Relaxed point defects in In5AlGa2As8 (I-4m2)

Each is one defect in a periodic cell, named by the atoms that it adds and removes. Nearby atoms may have rearranged, and its site needn't be the most stable one. Unless it was free, the lattice is the bulk crystal's, which may come from another functional.

One interstitial As atom (Al4As33Ga8In20, charge +2, atomic moments summing to 0.5 μB), loosely relaxed in r2SCAN:
65
Lattice="-8.3995 -8.3995 0 8.3995 -8.3995 0 0 0 11.9092" pbc="T T T"
As -2.133 -12.667 1.299
As 2.067 -12.584 1.339
As -2.164 -8.402 1.335
As 2.07 -4.218 1.34
As -2.134 -4.136 1.298
As -6.236 -8.401 1.434
As 6.207 -8.401 1.404
As 2.227 -8.402 1.457
In 2.033 -14.64 2.968
In -1.956 -10.676 2.956
In 2.107 -10.524 2.97
In 2.109 -6.279 2.969
In 6.316 -6.319 2.959
In -1.955 -6.125 2.957
In 2.033 -2.161 2.968
In -2.083 -2.084 2.958
As -3.776 -8.399 3.249
As 4.209 -10.389 4.501
As 4.209 -6.413 4.503
As -0.024 -14.699 4.595
As -4.224 -10.51 4.575
As 0.04 -10.508 4.61
As -4.225 -6.294 4.578
As 0.041 -6.296 4.61
As -0.024 -2.104 4.596
Al -0.026 -8.402 5.949
Al 8.347 -8.402 5.942
Ga -0.01 -12.613 5.955
Ga 4.173 -8.402 5.951
Ga -0.009 -4.191 5.955
In 4.209 -12.428 6.07
Ga -4.244 -8.405 6.104
In 4.209 -4.372 6.07
As -6.38 -8.403 7.34
As -2.103 -8.402 7.336
As 2.069 -8.402 7.304
As 6.265 -8.402 7.315
As -1.988 -12.6 7.412
As 1.989 -12.603 7.386
As -1.988 -4.203 7.412
As 1.989 -4.2 7.387
In -2.118 -10.49 8.94
In 2.103 -10.484 8.923
In 6.296 -10.476 8.941
In -6.303 -6.306 8.932
In -2.118 -6.313 8.941
In 2.102 -6.32 8.923
In 6.297 -6.328 8.941
In 2.095 -2.099 8.933
As 0.003 -14.618 10.471
As -0.01 -10.597 10.47
As -4.215 -10.518 10.522
As 4.189 -10.494 10.528
As -4.216 -6.287 10.523
As 4.19 -6.31 10.527
As -0.01 -6.204 10.47
As 0.002 -2.185 10.472
Ga -4.255 -8.404 11.833
In 0.166 -8.4 11.821
Ga -0.016 -12.617 11.881
Al 4.149 -12.592 11.875
Ga 4.204 -8.402 11.893
In 8.385 -8.401 11.891
Ga -0.015 -4.185 11.883
Al 4.151 -4.213 11.874

One interstitial As atom (Al4As33Ga8In20, charge -2, atomic moments summing to 0.6 μB), loosely relaxed in r2SCAN:
65
Lattice="-8.3995 -8.3995 0 8.3995 -8.3995 0 0 0 11.9092" pbc="T T T"
In 0.009 -8.4 0.014
In -8.368 -8.401 0.101
As -6.012 -8.4 1.288
As -2.208 -8.4 1.348
As -2.108 -12.628 1.365
As 2.083 -12.641 1.371
As 2.208 -8.4 1.385
As 6.098 -8.402 1.359
As -2.109 -4.172 1.367
As 2.083 -4.16 1.372
In -2.13 -10.494 2.926
In 2.144 -10.512 2.943
In -2.13 -6.307 2.926
In 2.14 -6.289 2.945
In 1.992 -14.764 3.037
In 1.993 -2.039 3.038
In -1.954 -14.73 3.061
In -1.949 -2.074 3.069
As -8.291 -8.411 3.417
As -4.218 -10.411 4.512
As -0.002 -10.363 4.507
As 4.23 -10.407 4.52
As -4.219 -6.39 4.511
As -0.003 -6.442 4.51
As 4.228 -6.396 4.519
As 0.021 -14.324 4.853
As 0.026 -2.488 4.863
Al -0.005 -0.007 5.814
Ga -4.21 -8.401 5.946
Ga 4.162 -8.401 5.948
In 4.178 -4.203 5.949
In 4.178 -12.6 5.95
Ga -0.037 -12.265 6.013
Al -0.023 -8.404 5.951
Ga -0.037 -4.546 6.023
As -6.338 -8.401 7.28
As -2.106 -8.403 7.323
As 2.068 -8.4 7.324
As 6.305 -8.401 7.257
As -2.041 -12.54 7.395
As 1.996 -12.53 7.394
As -2.042 -4.263 7.398
As 1.999 -4.274 7.398
In -2.059 -14.705 8.883
In 2.076 -14.689 8.884
In -2.109 -10.486 8.944
In -2.11 -6.319 8.944
In -2.06 -2.096 8.885
In 2.077 -2.112 8.885
In 2.13 -10.476 8.954
In 2.13 -6.326 8.958
As 0.006 -14.628 10.488
As 0.008 -10.576 10.478
As -4.203 -10.534 10.477
As 4.228 -10.518 10.503
As -4.204 -6.261 10.475
As 4.229 -6.279 10.503
As 0.006 -6.225 10.478
As 0.006 -2.174 10.488
Ga -4.156 -8.395 11.724
Ga 4.186 -8.398 11.819
Ga -0.013 -12.594 11.893
Al 4.189 -12.6 11.9
Ga -0.013 -4.208 11.895
Al 4.19 -4.196 11.899

One interstitial Ga atom (Al4As32Ga9In20, charge +3), relaxed in r2SCAN:
65
Lattice="-8.3995 -8.3995 0 8.3995 -8.3995 0 0 0 11.9092" pbc="T T T"
As -2.127 -12.635 1.332
As 2.081 -12.563 1.331
As -2.129 -4.17 1.334
As 2.08 -4.238 1.33
As -6.179 -8.4 1.441
As -2.217 -8.403 1.421
As 6.184 -8.403 1.436
As 2.225 -8.401 1.464
In -2.094 -14.698 2.967
In 1.989 -14.572 2.98
In -1.963 -10.625 2.975
In 2.118 -10.515 2.984
Ga -4.177 -8.413 2.991
In 2.116 -6.286 2.983
In -1.967 -6.185 2.975
In 1.984 -2.232 2.981
In -2.096 -2.107 2.968
As -4.202 -10.393 4.522
As 4.213 -10.397 4.518
As -4.202 -6.415 4.521
As 4.212 -6.408 4.516
As -0.039 -14.701 4.607
As 0.05 -10.496 4.618
As 0.049 -6.305 4.617
As -0.041 -2.1 4.608
Ga 0.004 -12.603 5.954
In 4.224 -12.483 6.038
Al 0.006 -8.4 5.968
Ga 4.188 -8.402 5.967
Al 8.37 -8.4 5.959
In 4.224 -4.33 6.044
Ga 0.002 -4.199 5.954
Ga -4.222 -8.402 6.095
As -6.352 -8.4 7.339
As -2.083 -8.4 7.333
As 2.092 -8.4 7.326
As 6.285 -8.4 7.321
As -1.979 -12.581 7.402
As 2.005 -12.616 7.376
As -1.981 -4.219 7.402
As 2.004 -4.187 7.377
In -6.288 -10.493 8.927
In -2.093 -10.477 8.942
In 2.119 -10.494 8.927
In 6.298 -10.481 8.935
In -6.29 -6.308 8.928
In -2.092 -6.323 8.942
In 2.117 -6.308 8.929
In 6.299 -6.319 8.936
As 0.02 -14.6 10.486
As 0.001 -10.592 10.484
As -4.199 -10.526 10.515
As 4.204 -10.501 10.535
As -4.199 -6.275 10.514
As 4.204 -6.299 10.535
As 0.001 -6.212 10.485
As 0.02 -2.206 10.483
Ga -4.205 -8.4 11.767
In 8.286 -8.404 11.847
Ga -0.023 -12.595 11.904
Al 4.178 -12.592 11.887
In 0.138 -8.402 11.863
Ga 4.195 -8.4 11.882
Ga -0.026 -4.21 11.905
Al 4.178 -4.209 11.887

One interstitial Al atom (Al5As32Ga8In20, charge +3), relaxed in r2SCAN:
65
Lattice="-8.3995 -8.3995 0 8.3995 -8.3995 0 0 0 11.9092" pbc="T T T"
As -2.125 -12.636 1.33
As 2.081 -12.563 1.331
As -2.125 -4.167 1.33
As 2.08 -4.238 1.33
As -2.229 -8.402 1.442
As 6.188 -8.402 1.439
As -6.17 -8.4 1.459
As 2.217 -8.4 1.461
In -2.092 -14.698 2.969
In 1.985 -14.567 2.979
In -1.957 -10.631 2.976
In 2.118 -10.512 2.982
Al -4.176 -8.41 2.995
In 2.117 -6.288 2.982
In -1.96 -6.174 2.974
In 1.983 -2.235 2.98
In -2.095 -2.106 2.969
As -4.198 -10.388 4.503
As 4.212 -10.404 4.518
As -4.198 -6.42 4.5
As 4.213 -6.403 4.514
As -0.036 -14.699 4.608
As 0.051 -10.497 4.618
As 0.05 -6.302 4.617
As -0.038 -2.102 4.608
Ga 0.001 -12.602 5.957
In 4.215 -12.498 6.034
Al 0.007 -8.4 5.966
Ga 4.188 -8.402 5.963
Al 8.372 -8.401 5.958
In 4.217 -4.315 6.037
Ga 0.001 -4.199 5.958
Ga -4.215 -8.401 6.085
As -6.344 -8.401 7.331
As -2.084 -8.401 7.329
As 2.093 -8.402 7.326
As 6.285 -8.4 7.319
As -1.987 -12.582 7.4
As 2.001 -12.617 7.381
As -1.988 -4.22 7.399
As 2.003 -4.186 7.382
In -6.29 -10.489 8.929
In -2.095 -10.479 8.941
In 2.118 -10.494 8.931
In 6.299 -10.482 8.933
In -6.29 -6.312 8.929
In -2.094 -6.322 8.94
In 2.117 -6.31 8.932
In 6.301 -6.318 8.936
As 0.02 -14.608 10.484
As -0.002 -10.594 10.484
As -4.2 -10.521 10.519
As 4.206 -10.498 10.535
As -4.199 -6.278 10.518
As 4.205 -6.301 10.535
As -0.003 -6.214 10.487
As 0.018 -2.199 10.483
Ga -4.206 -8.399 11.775
Ga -0.021 -12.602 11.901
Al 4.179 -12.591 11.887
In 0.119 -8.405 11.867
Ga 4.196 -8.4 11.888
In 8.303 -8.404 11.862
Ga -0.023 -4.205 11.9
Al 4.179 -4.209 11.888

One interstitial In atom (Al4As32Ga8In21, charge +3), relaxed in r2SCAN:
65
Lattice="-8.3995 -8.3995 0 8.3995 -8.3995 0 0 0 11.9092" pbc="T T T"
As -2.125 -12.638 1.328
As 2.083 -12.558 1.328
As -2.126 -4.163 1.329
As 2.081 -4.242 1.327
As -6.279 -8.399 1.372
As -2.137 -8.4 1.371
As 6.173 -8.402 1.442
As 2.232 -8.4 1.47
In -2.087 -14.695 2.969
In 1.981 -14.561 2.98
In -1.95 -10.636 2.978
In 2.117 -10.517 2.985
In -4.197 -8.411 2.982
In 2.116 -6.283 2.985
In -1.951 -6.169 2.975
In 1.976 -2.242 2.981
In -2.092 -2.107 2.97
As 4.214 -10.389 4.515
As 4.216 -6.415 4.51
As -0.038 -14.7 4.613
As -4.194 -10.479 4.585
As 0.057 -10.497 4.622
As -4.193 -6.332 4.578
As 0.055 -6.304 4.622
As -0.041 -2.1 4.613
Ga 0.003 -12.601 5.956
Al 0.011 -8.401 5.971
Ga 4.187 -8.4 5.96
Al 8.369 -8.4 5.963
Ga 0.002 -4.2 5.956
In 4.219 -12.436 6.074
Ga -4.214 -8.403 6.103
In 4.218 -4.376 6.078
As -6.35 -8.401 7.338
As -2.077 -8.4 7.338
As 2.096 -8.403 7.327
As 6.281 -8.401 7.321
As -1.979 -12.583 7.407
As 1.998 -12.612 7.385
As -1.979 -4.219 7.407
As 1.996 -4.192 7.387
In -6.287 -10.492 8.927
In -2.093 -10.477 8.944
In 2.116 -10.496 8.929
In 6.298 -10.484 8.932
In -6.288 -6.31 8.927
In -2.092 -6.323 8.944
In 2.115 -6.309 8.929
In 6.297 -6.317 8.932
As 0.014 -14.598 10.473
As 0.004 -10.601 10.479
As -4.198 -10.528 10.516
As 4.204 -10.495 10.532
As -4.199 -6.271 10.513
As 4.203 -6.304 10.532
As 0.004 -6.209 10.481
As 0.015 -2.21 10.472
Ga -4.207 -8.398 11.761
In 0.182 -8.406 11.831
In 8.23 -8.404 11.808
Ga -0.021 -12.601 11.903
Al 4.18 -12.585 11.884
Ga 4.194 -8.4 11.888
Ga -0.024 -4.207 11.902
Al 4.18 -4.214 11.885

One interstitial In atom (Al4As32Ga8In21, charge +2, atomic moments summing to 0.6 μB), relaxed in r2SCAN:
65
Lattice="-8.3995 -8.3995 0 8.3995 -8.3995 0 0 0 11.9092" pbc="T T T"
As -2.119 -12.636 1.332
As 2.085 -12.558 1.335
As -2.119 -4.168 1.332
As 2.084 -4.244 1.334
As -6.32 -8.4 1.356
As -2.097 -8.402 1.353
As 6.176 -8.402 1.448
As 2.217 -8.401 1.455
In -2.087 -14.694 2.977
In 1.991 -14.58 2.975
In -1.969 -10.616 2.977
In 2.118 -10.507 2.985
In -4.194 -8.409 2.981
In 2.116 -6.294 2.985
In -1.971 -6.191 2.974
In 1.988 -2.224 2.977
In -2.09 -2.11 2.976
As 4.214 -10.39 4.522
As 4.215 -6.416 4.52
As -0.031 -14.696 4.617
As -4.198 -10.52 4.593
As 0.05 -10.5 4.619
As -4.198 -6.289 4.588
As 0.048 -6.301 4.618
As -0.033 -2.105 4.617
Ga 0 -12.599 5.967
Al 0.008 -8.401 5.968
Ga 4.189 -8.402 5.955
Al 8.37 -8.4 5.963
Ga -0.001 -4.203 5.966
In 4.202 -12.455 6.059
Ga -4.212 -8.402 6.067
In 4.201 -4.356 6.063
As -6.342 -8.402 7.334
As -2.083 -8.401 7.335
As 2.096 -8.402 7.324
As 6.282 -8.4 7.325
As -1.989 -12.592 7.405
As 1.997 -12.602 7.399
As -1.989 -4.21 7.403
As 1.995 -4.201 7.4
In -6.284 -10.494 8.931
In -2.087 -10.487 8.938
In 2.119 -10.493 8.929
In 6.3 -10.489 8.932
In -6.284 -6.309 8.929
In -2.087 -6.314 8.937
In 2.118 -6.31 8.93
In 6.302 -6.312 8.935
As 0.014 -14.597 10.471
As 0.015 -10.602 10.47
As -4.19 -10.526 10.517
As 4.208 -10.491 10.537
As -4.19 -6.274 10.517
As 4.207 -6.309 10.537
As 0.014 -6.202 10.471
As 0.012 -2.207 10.47
Ga -4.21 -8.4 11.785
In 0.151 -8.403 11.817
In 8.241 -8.403 11.816
Ga -0.015 -12.599 11.899
Al 4.182 -12.586 11.887
Ga 4.192 -8.4 11.903
Ga -0.017 -4.204 11.898
Al 4.182 -4.214 11.887

In in place of one As atom (Al4As31Ga8In21, charge -2), loosely relaxed in r2SCAN:
64
Lattice="-8.3995 -8.3995 0 8.3995 -8.3995 0 0 0 11.9092" pbc="T T T"
Ga -0.03 -12.584 0.007
Al 4.188 -12.594 0.004
Ga -0.03 -4.211 0.006
Al 4.187 -4.201 0.004
As -2.129 -12.602 1.341
As -2.128 -4.194 1.341
As 2.082 -12.598 1.368
As -6.214 -8.397 1.441
As -2.191 -8.398 1.422
As 2.184 -8.398 1.425
As 6.205 -8.398 1.431
As 2.082 -4.199 1.368
In -2.072 -10.528 2.942
In -2.072 -6.268 2.941
In -2.084 -14.666 2.957
In -6.279 -10.507 3.006
In 2.118 -10.509 2.982
In -6.279 -6.288 3.007
In 2.118 -6.287 2.982
In -2.083 -2.129 2.956
As -4.133 -10.434 4.495
As 4.219 -10.407 4.527
As -4.133 -6.362 4.495
As 4.218 -6.388 4.527
As -0.028 -14.68 4.558
As 0.009 -10.492 4.571
As 0.009 -6.303 4.57
As -0.027 -2.117 4.557
Ga -4.184 -8.398 5.945
Al 0.011 -8.398 5.949
Al 8.288 -8.398 5.905
Ga 0.005 -12.59 5.956
In 4.182 -12.6 5.96
Ga 4.168 -8.397 5.963
Ga 0.003 -4.206 5.957
In 4.182 -4.195 5.96
In -6.347 -8.398 7.256
As -2.055 -8.398 7.292
As 2.081 -8.398 7.299
As 6.232 -8.398 7.312
As -2.018 -12.598 7.386
As 2.002 -12.55 7.401
As -2.019 -4.198 7.388
As 2.001 -4.246 7.4
In -2.066 -14.71 8.944
In -6.285 -10.484 8.936
In -2.121 -10.475 8.929
In 2.108 -10.464 8.925
In -6.284 -6.312 8.937
In -2.119 -6.322 8.93
In 2.11 -6.332 8.925
In -2.066 -2.085 8.944
As 0.018 -14.575 10.522
As -0.003 -10.578 10.474
As 4.204 -10.497 10.536
As 4.205 -6.299 10.538
As -0.001 -6.217 10.474
As 0.017 -2.219 10.522
As -4.193 -10.531 10.575
As -4.192 -6.265 10.575
In -0.001 -16.796 11.905
Ga -4.205 -8.398 11.901
In -0.008 -8.398 11.906
Ga 4.201 -8.399 11.907

In in place of one As atom (Al4As31Ga8In21, charge -1, atomic moments summing to 0.6 μB), loosely relaxed in r2SCAN:
64
Lattice="-8.3995 -8.3995 0 8.3995 -8.3995 0 0 0 11.9092" pbc="T T T"
Ga -0.02 -12.587 0.004
Al 4.19 -12.592 0.002
Ga -4.176 -8.397 0.026
Ga -0.019 -4.208 0.001
Al 4.188 -4.203 0.001
In 8.374 -8.398 0.051
As -2.123 -12.599 1.333
As -2.12 -4.196 1.333
As 2.086 -12.602 1.362
As -6.207 -8.397 1.439
As -2.153 -8.398 1.429
As 2.183 -8.399 1.424
As 6.172 -8.398 1.448
As 2.085 -4.193 1.363
In -2.047 -10.53 2.943
In -2.047 -6.265 2.942
In -2.116 -14.659 2.956
In -6.28 -10.503 3
In 2.115 -10.513 2.974
In -6.281 -6.291 2.998
In 2.116 -6.283 2.973
In -2.115 -2.136 2.957
As -0.041 -14.68 4.536
As -4.125 -10.43 4.476
As 4.197 -10.42 4.54
As -4.126 -6.366 4.475
As 4.198 -6.376 4.54
As -0.041 -2.115 4.537
As 0.024 -10.503 4.583
As 0.024 -6.292 4.581
Ga -4.137 -8.398 5.916
Al 0.014 -8.397 5.944
Al 8.225 -8.397 5.867
In -4.208 -12.575 5.956
Ga -0.001 -12.61 5.952
Ga 4.134 -8.398 5.957
In -4.21 -4.222 5.955
Ga -0.001 -4.186 5.952
In -6.354 -8.397 7.165
As -2.047 -8.398 7.291
As 2.067 -8.397 7.32
As 6.202 -8.398 7.299
As 2.006 -12.668 7.403
As -2.015 -12.6 7.384
As -2.016 -4.196 7.383
As 2.007 -4.128 7.402
In -2.096 -10.477 8.917
In 2.114 -10.52 8.913
In 6.31 -10.482 8.928
In -2.095 -6.319 8.916
In 2.115 -6.275 8.913
In 6.312 -6.313 8.928
In -6.279 -10.414 9.066
In -6.28 -6.381 9.067
As -0.024 -14.607 10.535
As 0.011 -10.592 10.466
As 4.2 -10.503 10.533
As 4.201 -6.293 10.533
As 0.011 -6.207 10.467
As -0.025 -2.188 10.533
As -4.148 -10.51 10.59
As -4.148 -6.284 10.589
In 0.012 -8.4 11.884
Ga 4.19 -8.398 11.899

As in place of one In atom (Al8As65Ga16In39, charge +2), relaxed in r2SCAN:
128
Lattice="-16.799 0 0 0 -16.799 0 -8.3995 -8.3995 11.9092" pbc="T T T"
As -16.793 -16.797 0
Al -12.597 -12.595 -0.001
In -16.801 -8.4 0.006
Ga -12.6 -8.409 0.005
In -8.402 -8.401 0.002
Ga -4.214 -8.409 0.004
Al -12.598 -4.22 0.001
Ga -16.81 -12.611 0.069
Ga -16.81 -4.193 0.07
As -14.721 -16.797 1.385
As -10.626 -16.794 1.424
As -6.168 -16.794 1.428
As -2.074 -16.798 1.373
As -14.694 -12.587 1.372
As -10.509 -12.594 1.364
As -6.313 -12.595 1.36
As -2.125 -12.587 1.37
As -14.614 -8.395 1.426
As -10.59 -8.394 1.426
As -6.217 -8.394 1.43
As -2.194 -8.395 1.418
As -14.694 -4.205 1.375
As -10.508 -4.195 1.365
As -6.313 -4.195 1.361
As -2.126 -4.207 1.373
In -10.483 -14.682 2.971
In -6.294 -14.679 2.971
In -18.841 -14.649 2.992
In -14.736 -14.645 2.999
In -18.885 -10.485 2.986
In -14.703 -10.487 2.989
In -10.488 -10.496 2.97
In -6.3 -10.501 2.97
In -18.885 -6.307 2.988
In -14.702 -6.304 2.992
In -10.49 -6.291 2.971
In -6.298 -6.287 2.971
In -18.841 -2.144 2.992
In -14.737 -2.146 2.998
In -10.481 -2.105 2.968
In -6.297 -2.109 2.967
As -12.597 -18.799 4.51
As -4.181 -18.799 4.503
As -12.597 -14.804 4.514
As -4.18 -14.805 4.507
As -12.592 -10.42 4.522
As -4.198 -10.422 4.521
As -12.591 -6.386 4.525
As -4.198 -6.384 4.523
As -16.791 -18.911 4.626
As -8.39 -18.903 4.584
As -16.791 -14.706 4.627
As -8.39 -14.71 4.587
As -16.796 -10.506 4.59
As -8.395 -10.51 4.578
As -16.796 -6.313 4.593
As -8.395 -6.304 4.579
Ga -8.402 -12.602 5.949
Ga -12.633 -8.404 5.934
Al -8.411 -8.407 5.922
Ga -4.194 -8.404 5.93
Ga -8.403 -4.212 5.946
Al -16.805 -16.808 5.985
Ga -12.611 -16.802 5.963
Al -8.406 -16.807 5.954
Ga -4.201 -16.803 5.957
Ga -16.804 -12.587 5.976
In -12.602 -12.599 5.956
In -4.202 -12.604 5.955
Al -16.813 -8.41 5.953
In -20.996 -4.202 5.955
Ga -16.804 -4.23 5.975
In -12.606 -4.206 5.956
As -18.908 -16.794 7.329
As -14.703 -16.794 7.33
As -10.502 -16.792 7.324
As -6.309 -16.792 7.321
As -18.909 -8.396 7.316
As -14.717 -8.395 7.314
As -10.514 -8.393 7.281
As -6.31 -8.393 7.282
As -18.817 -20.991 7.39
As -14.786 -20.99 7.385
As -10.399 -20.998 7.4
As -6.404 -20.999 7.395
As -18.819 -12.596 7.389
As -14.785 -12.597 7.385
As -10.397 -12.585 7.405
As -6.404 -12.582 7.4
In -23.081 -18.885 8.939
In -18.894 -18.886 8.939
In -14.69 -18.889 8.938
In -10.503 -18.882 8.943
In -23.078 -14.698 8.937
In -18.896 -14.7 8.937
In -14.688 -14.697 8.937
In -10.506 -14.701 8.941
In -18.883 -10.483 8.922
In -14.708 -10.485 8.918
In -23.047 -10.445 8.915
In -10.544 -10.445 8.913
In -23.046 -6.34 8.911
In -18.886 -6.306 8.92
In -14.706 -6.304 8.916
In -10.545 -6.34 8.91
As -20.987 -23.091 10.536
As -12.606 -23.092 10.533
As -8.399 -23.125 10.525
As -16.795 -23.015 10.484
As -16.793 -18.987 10.485
As -8.394 -19.026 10.487
As -20.993 -18.906 10.545
As -12.595 -18.906 10.544
As -20.993 -14.71 10.546
As -12.595 -14.71 10.545
As -16.793 -14.617 10.481
As -8.394 -14.569 10.483
As -16.794 -10.59 10.49
As -20.985 -10.523 10.538
As -12.607 -10.524 10.533
As -8.399 -10.474 10.532
Ga -21.008 -8.408 11.841
Ga -12.596 -8.409 11.837
Ga -16.813 -20.998 11.902
Al -12.622 -20.996 11.907
Ga -16.813 -12.61 11.903
Al -12.622 -12.62 11.908
In -16.798 -8.4 11.906

As in place of one Ga atom (Al8As65Ga15In40, charge +2), relaxed in r2SCAN:
128
Lattice="-16.799 0 0 0 -16.799 0 -8.3995 -8.3995 11.9092" pbc="T T T"
Ga -12.584 -8.389 0.001
Al -12.604 -4.207 0.005
Ga -8.413 -4.204 -0.001
Al -4.216 -4.207 0.004
Ga -0.013 -4.201 0.008
Ga -12.583 -0.024 0.003
In -16.8 -16.83 0.062
In -16.8 -8.366 0.057
As -14.595 -16.806 1.433
As -10.582 -16.794 1.43
As -6.218 -16.794 1.431
As -2.207 -16.806 1.426
As -14.696 -12.597 1.398
As -10.52 -12.593 1.373
As -6.293 -12.593 1.368
As -2.108 -12.598 1.386
As -14.597 -8.382 1.428
As -10.584 -8.39 1.429
As -6.217 -8.391 1.43
As -2.207 -8.384 1.422
As -14.706 -4.195 1.362
As -10.51 -4.194 1.365
As -6.311 -4.195 1.363
As -2.115 -4.196 1.363
In -18.862 -14.754 3.014
In -14.715 -14.753 3.021
In -10.476 -14.693 2.974
In -6.3 -14.691 2.973
In -10.476 -10.49 2.974
In -6.302 -10.494 2.972
In -18.863 -10.437 3.011
In -14.715 -10.436 3.017
In -18.887 -6.276 2.985
In -14.7 -6.271 2.988
In -10.487 -6.281 2.975
In -6.297 -6.28 2.975
In -18.884 -2.116 2.985
In -14.702 -2.119 2.987
In -10.486 -2.105 2.972
In -6.298 -2.108 2.971
As -12.591 -18.815 4.521
As -4.197 -18.813 4.521
As -12.579 -14.777 4.532
As -4.197 -14.778 4.525
As -12.58 -10.423 4.53
As -4.198 -10.425 4.522
As -12.592 -6.391 4.524
As -4.197 -6.395 4.525
As -16.795 -18.908 4.589
As -8.394 -18.9 4.581
As -16.791 -14.714 4.622
As -8.389 -14.708 4.59
As -16.791 -10.504 4.618
As -8.389 -10.505 4.592
As -16.796 -6.311 4.588
As -8.393 -6.312 4.584
Al -8.407 -16.811 5.947
In -20.983 -4.204 5.939
In -12.623 -4.203 5.939
Ga -8.406 -4.206 5.924
Al -16.809 -16.826 5.97
Ga -12.623 -16.813 5.951
Ga -4.202 -16.809 5.951
In -20.994 -12.6 5.967
Ga -16.801 -12.607 5.986
In -12.602 -12.599 5.973
Ga -8.402 -12.606 5.956
Al -16.81 -8.392 5.968
Ga -12.618 -8.395 5.954
Al -8.408 -8.401 5.952
Ga -4.209 -8.402 5.953
Ga -16.811 -4.21 5.951
As -18.908 -16.791 7.324
As -14.711 -16.792 7.325
As -10.501 -16.785 7.321
As -6.316 -16.787 7.324
As -18.91 -8.397 7.321
As -14.711 -8.396 7.324
As -10.5 -8.396 7.328
As -6.318 -8.393 7.332
As -18.815 -20.993 7.384
As -14.798 -20.993 7.374
As -10.417 -20.991 7.354
As -6.392 -20.99 7.352
As -18.813 -12.592 7.394
As -14.785 -12.593 7.391
As -10.408 -12.59 7.388
As -6.39 -12.589 7.382
In -23.017 -23.071 8.899
In -23.017 -18.909 8.898
In -18.88 -18.886 8.922
In -14.706 -18.891 8.918
In -10.565 -18.906 8.897
In -23.076 -14.692 8.935
In -18.893 -14.702 8.937
In -14.69 -14.7 8.936
In -10.508 -14.694 8.936
In -23.077 -10.489 8.939
In -18.891 -10.482 8.938
In -14.692 -10.484 8.938
In -10.506 -10.486 8.941
In -18.881 -6.303 8.92
In -14.704 -6.297 8.916
In -10.565 -6.276 8.9
As -20.975 -23.118 10.544
As -12.611 -23.117 10.539
As -16.792 -23.018 10.485
As -8.395 -23.014 10.467
As -16.792 -18.983 10.487
As -8.395 -18.977 10.461
As -20.976 -18.895 10.544
As -12.61 -18.897 10.538
As -20.99 -14.699 10.543
As -12.597 -14.7 10.542
As -16.793 -14.612 10.482
As -8.394 -14.617 10.472
As -16.793 -10.592 10.486
As -8.393 -10.575 10.479
As -20.989 -10.512 10.545
As -12.597 -10.513 10.544
Al -12.641 -21.007 11.847
Al -20.972 -21.006 11.85
Ga -16.81 -21.001 11.894
As -8.398 -20.994 11.893
In -16.8 -16.793 11.908
Ga -12.622 -16.791 11.905
In -16.799 -8.407 11.907
Ga -12.622 -8.423 11.908
